Relaxed surfaces of InGa (P4/mmm)

Miller indices refer to the conventional cell with roughly a = 3.2 Å, c = 4.2 Å. A slab's termination, or an adsorbate's site, needn't be the most stable one. Unless it was free, the lattice is the bulk crystal's, which may come from another functional.

A (101) slab (7 Ga and 7 In atoms), relaxed in PBEsol with the first 6 atoms held:
14
Lattice="3.2361 0 0 0 5.2619 0 0 0 29.6503" pbc="T T F"
In 0 1.282 12.273
Ga 1.618 3.913 12.273
Ga 1.618 1.922 14.825
In 0 4.553 14.825
In 0 2.563 17.377
Ga 1.618 5.194 17.377
In 0 4.955 7.161
Ga 1.618 2.287 7.444
Ga 1.618 0.554 9.792
In 0 3.24 9.826
In 0 0.605 19.824
Ga 1.618 3.291 19.858
Ga 1.618 1.558 22.207
In 0 4.151 22.489

A (201) slab (11 Ga and 11 In atoms), relaxed in PBEsol with the first 8 atoms held:
22
Lattice="3.2361 0 0 0 8.907 0 0 0 30.1683" pbc="T T F"
In 0 1.514 12.446
Ga 1.618 7.901 13.2
In 0 5.38 13.954
Ga 1.618 2.859 14.707
In 0 0.338 15.461
Ga 1.618 6.725 16.215
In 0 4.204 16.968
Ga 1.618 1.683 17.722
Ga 1.618 0.892 7.589
In 0 7.372 7.986
Ga 1.618 5.046 8.9
In 0 2.631 9.341
Ga 1.618 0.064 10.325
In 0 6.5 11.029
Ga 1.618 3.957 11.709
In 0 8.115 18.551
Ga 1.618 5.638 19.172
In 0 2.993 19.865
Ga 1.618 0.554 20.843
In 0 7.049 21.618
Ga 1.618 4.57 21.866
In 0 2.18 22.936

A (100) slab (10 Ga and 10 In atoms), relaxed in PBEsol with the first 10 atoms held:
20
Lattice="3.2361 0 0 0 8.2983 0 0 0 30.5203" pbc="T T F"
In 0 0 12.024
In 0 4.149 12.024
Ga 1.618 2.075 13.642
Ga 1.618 6.224 13.642
In 0 0 15.26
In 0 4.149 15.26
Ga 1.618 2.075 16.878
Ga 1.618 6.224 16.878
In 0 0 18.496
In 0 4.149 18.496
Ga 1.618 6.224 7.904
In 0 0.299 8.737
In 0 3.85 8.737
Ga 1.618 2.075 10.563
Ga 1.618 6.224 10.592
Ga 1.618 2.075 19.929
Ga 1.618 6.224 19.957
In 0 4.448 21.783
In 0 7.999 21.783
Ga 1.618 2.075 22.616

A (211) slab (12 Ga and 12 In atoms), relaxed in PBEsol with the first 8 atoms held:
24
Lattice="5.2619 0 0 -1.2816 6.0429 0 0 0 29.3712" pbc="T T F"
Ga 0.641 0.444 12.636
In 0 3.466 12.636
In 3.272 1.311 14.002
Ga 2.631 4.332 14.002
Ga 0.641 2.177 15.369
In 0 5.199 15.369
Ga 3.913 0.022 16.735
In 3.272 3.044 16.735
In 0.338 0.265 7.202
Ga 4.489 3.271 7.609
In 1.836 4.351 8.32
Ga 2.781 1.334 8.616
In 0.18 1.757 10.002
Ga -0.799 4.776 10.056
In 1.9 5.739 11.24
Ga 2.668 2.784 11.258
In 1.372 0.77 18.131
Ga 0.604 3.726 18.113
Ga 4.071 1.734 19.315
In 3.092 4.752 19.369
Ga 0.49 5.175 20.756
In 1.436 2.159 21.051
Ga 4.044 3.238 21.763
In 4.215 0.201 22.169
